Relaxed surfaces of La6PdRh3 (R3)

Miller indices refer to the conventional cell with roughly a = 9.1 Å, c = 34.4 Å. A slab's termination, or an adsorbate's site, needn't be the most stable one. Unless it was free, the lattice is the bulk crystal's, which may come from another functional.

A (01-12) slab (36 La, 6 Pd and 18 Rh atoms), relaxed in r2SCAN with the first 24 atoms held:
60
Lattice="9.029 0 0 0 12.5738 0 0 0 28.6289" pbc="T T F"
Rh 7.386 0.647 11.949
La 3.223 3.894 11.941
Rh 2.88 7.028 11.92
La 7.8 10.192 11.855
La 0 6.275 12.231
La 4.515 12.536 12.22
La 1.007 0.642 13.129
La 5.475 6.741 13.08
La 6.791 3.186 13.495
La 2.318 9.41 13.571
Rh 0.909 3.556 13.663
Pd 5.428 9.834 13.693
Rh 3.538 11.86 14.936
Rh 8.105 5.623 15.003
La 2.279 5.825 15.091
La 6.741 12.296 15.148
La 3.529 2.259 15.53
La 7.94 8.528 15.509
La 0 2.879 16.413
La 4.515 9.357 16.5
La 5.79 5.136 16.604
Rh 6.164 2.152 16.745
Pd 1.674 8.451 16.73
La 1.281 11.573 16.736
La 6.662 9.303 8.002
Rh 8.456 2.513 8.142
La 2.119 3.085 8.06
Rh 3.961 8.897 8.181
La 3.623 11.745 8.411
La 8.125 5.418 8.533
La 0.004 0.035 9.168
La 4.444 6.147 9.22
La 1.324 8.449 9.53
La 5.829 2.311 9.632
Rh 1.661 5.383 9.822
Pd 6.227 11.735 9.768
Rh 2.823 1.328 10.101
Rh 7.324 7.727 10.13
La 4.566 9.217 10.797
La 0.025 3.02 10.874
Rh 6.415 4.777 10.929
Pd 1.948 11.066 10.912
Rh 2.574 4.429 17.699
Rh 7.168 10.7 17.711
La 8.994 6.079 17.761
La 4.482 12.46 17.821
Pd 6.372 7.816 18.429
Rh 1.754 1.464 18.47
Rh 7.378 3.81 18.885
Rh 2.846 10.018 18.866
La 3.236 6.859 18.987
La 7.711 0.567 19.061
La 4.546 2.916 19.351
La 0.007 9.275 19.364
La 0.983 3.612 20.091
La 5.368 10.073 20.218
Rh 5.076 0.235 20.546
La 6.861 5.858 20.552
Pd 0.668 6.597 20.62
La 2.377 12.297 20.589

A (01-12) slab (36 La, 6 Pd and 18 Rh atoms), relaxed in r2SCAN with the first 22 atoms held:
60
Lattice="9.029 0 0 0 12.5738 0 0 0 29.8046" pbc="T T F"
La 4.515 3.033 12.165
La 0 9.294 12.153
La 0.96 3.499 13.013
La 5.522 9.974 13.063
La 2.277 12.518 13.428
La 6.833 6.168 13.504
Rh 5.424 0.314 13.596
Pd 0.914 6.592 13.626
Rh 3.591 2.381 14.936
Rh 8.053 8.618 14.869
La 6.793 2.583 15.024
La 2.226 9.054 15.081
La 3.426 5.286 15.442
La 8.043 11.591 15.463
La 4.515 12.21 16.346
La 0 6.115 16.433
La 1.276 1.894 16.538
Pd 6.189 5.209 16.663
La 5.795 8.331 16.669
Rh 1.65 11.484 16.679
Rh 7.073 1.207 17.513
Rh 2.62 7.438 17.459
La 2.243 6.147 7.92
Rh 8.564 5.704 8.099
La 6.809 12.486 8.066
La 8.176 8.517 8.329
La 3.632 2.305 8.502
La 0.019 2.957 9.141
La 4.61 9.379 9.218
La 5.915 5.228 9.456
La 1.335 11.65 9.579
Rh 6.179 2.072 9.697
Pd 1.783 8.554 9.659
Rh 7.345 10.724 9.997
Rh 2.899 4.529 10.07
La 0.132 5.997 10.732
Rh 1.957 1.481 10.79
La 4.58 12.378 10.842
Pd 6.487 7.816 10.861
La 7.798 0.691 11.85
Rh 7.441 3.773 11.848
La 3.375 7.013 11.766
Rh 2.947 10.058 11.828
La 0.038 9.146 17.77
La 4.332 2.863 17.939
Pd 1.673 4.439 18.112
Rh 6.29 10.725 18.399
Rh 3.011 0.43 18.82
La 7.812 3.587 18.939
Rh 7.511 6.758 18.868
La 3.26 9.96 19.014
La 0.031 12.171 19.161
La 4.824 6.138 19.312
La 5.665 0.365 20.016
La 1.123 6.744 20.152
Rh 3.008 4.355 20.449
Rh 0.668 9.641 20.462
Pd 5.485 3.26 20.65
La 7.061 9.053 20.582
La 2.196 2.158 20.871

A (11-20) slab (54 La, 9 Pd and 27 Rh atoms), relaxed in r2SCAN with the first 36 atoms held:
90
Lattice="12.5738 0 0 6.0901 14.2314 0 0 0 29.1836" pbc="T T F"
La 6.36 0.033 12.335
La 9.516 1.471 12.335
La 6.12 5.653 12.335
La 9.239 7.073 12.335
La 12.536 8.575 12.335
La 9.357 12.855 12.335
Rh 6.798 2.903 13.244
Pd 9.834 10.049 13.248
La 3.884 2.369 13.342
La 6.741 9.436 13.295
La 14.814 5.976 13.615
La 17.709 12.96 13.61
Pd 11.692 5.969 14.009
Rh 14.726 13.101 13.984
Pd 1.704 0.294 14.261
Rh 4.741 7.418 14.29
La 9.067 4.331 14.613
La 15.76 9.851 14.611
La 12.296 11.504 14.561
La 12.652 2.811 14.653
Rh 7.691 6.819 14.893
Rh 10.68 13.881 14.954
Rh 10.269 1.159 15.214
Rh 13.22 8.304 15.206
La 7.136 1.181 15.558
La 10.192 8.21 15.62
La 8.528 11.864 15.76
Rh 2.528 4.176 15.873
La 5.501 4.77 15.863
Rh 5.623 11.358 15.925
La 3.204 1.46 16.849
La 12.598 5.74 16.849
La 3.118 7.149 16.849
La 6.275 8.587 16.849
La 15.452 12.768 16.849
La 18.571 14.189 16.849
La 12.657 5.967 7.743
La 4.273 7.664 7.929
La 15.661 12.881 8.09
La 13.219 9.632 8.844
La 10.057 2.306 8.877
Pd 12.822 3.358 8.931
La 8.29 6.164 9.099
Rh 15.903 10.312 9.11
La 11.484 13.353 9.114
Rh 5.38 6.018 9.546
Rh 14.218 7.018 9.533
Pd 8.533 12.695 9.596
Pd 11.178 7.449 9.735
Rh 8.095 0.356 9.769
La 2.932 4.502 9.86
La 5.893 11.249 10.002
La 6.402 2.781 10.095
La 9.424 9.878 10.093
Rh 17.083 13.95 10.401
La 0.842 0.878 10.601
Rh 4.047 1.006 10.721
Rh 6.966 8.267 10.685
Rh 8.847 4.141 11.037
Rh 11.85 11.201 11.144
La 11.674 4.801 11.166
La 3.796 8.287 11.254
La 14.8 11.895 11.379
La 10.027 2.313 17.743
Pd 13.091 2.923 17.92
La 8.451 5.863 17.871
La 13.244 9.405 17.852
Rh 16.195 10.068 18.061
Rh 5.482 6.048 18.544
Pd 8.493 13.033 18.552
La 11.572 13.341 18.715
Rh 7.957 0.238 18.867
La 3.002 4.374 19.126
Pd 10.846 7.288 19.07
La 5.888 11.406 19.134
La 6.432 2.866 19.289
Rh 3.834 1.676 19.423
Rh 13.84 6.735 19.436
La 9.471 9.914 19.362
Rh 17.018 13.904 19.353
Rh 7.107 8.243 19.689
Rh 9.057 3.893 20.05
Rh 12.226 10.671 20.038
La 1.054 0.882 20.11
La 4.077 7.998 20.071
La 11.667 4.65 20.251
La 14.795 11.769 20.26
La 9.482 1.257 21.066
La 8.184 6.611 21.171
La 12.612 8.307 21.232

A (10-11) slab (36 La, 6 Pd and 18 Rh atoms), relaxed in r2SCAN with the first 24 atoms held:
60
Lattice="9.029 0 0 -4.5145 11.7354 0 0 0 30.4459" pbc="T T F"
Rh 6.164 6.182 12.697
La 6.741 3.281 12.9
Rh 3.538 2.805 12.995
Pd 5.428 0.441 13.236
La 2.318 0.03 13.395
Rh -1.635 8.869 13.527
Rh 1.955 6.531 14.232
La 4.515 8.459 14.232
La 1.281 3.668 14.601
La 0.96 9.345 14.623
La 4.515 5.078 15.002
La -1.291 6.39 15.444
La 7.94 0.503 15.471
La 4.515 1.763 15.757
Rh 7.134 3.437 15.77
Pd 1.674 1.182 16.489
Rh 3.591 9.622 16.83
La -2.236 9.836 16.778
Rh 5.424 7.166 17.018
La 2.277 6.77 17.109
Rh 2.871 3.813 17.419
Pd 6.441 1.534 18.032
La 0 3.433 18.05
La 5.522 4.525 18.361
La 2.237 4.064 7.712
La 8.585 0.844 8.049
La -1.211 10.398 7.987
Rh 2.188 1.506 8.467
La 2.068 8.204 9.043
Pd 1.526 11.243 9.049
La -1.671 4.919 9.213
Rh -0.714 7.936 9.39
Rh 1.069 5.426 9.664
La 4.56 1.848 10.108
Rh 7.356 2.134 10.148
Pd -2.866 11.296 10.344
La 5.805 8.329 10.77
La 1.026 2.683 10.885
La -0.062 10.02 11.297
La 3.298 11.161 11.544
La 3.541 5.427 11.603
Rh 2.679 8.383 11.83
La 0.028 6.634 12.085
La 1.359 10.277 18.357
La 0.093 0.011 18.816
La 3.383 1.116 19.294
La -0.971 7.227 19.361
La 4.421 8.392 19.63
Rh -1.525 10.16 19.771
La 2.543 4.52 20.244
Rh -1.508 4.55 20.592
Pd 0.702 2.288 20.797
Rh 1.993 7.011 20.822
Rh 3.236 10.743 20.88
La 6.912 1.835 21.134
Rh -1.97 8.023 21.879
La 0.994 9.322 21.853
La -3.03 10.766 22.026
La 5.399 6.17 22.232
La 0.074 5.613 22.437
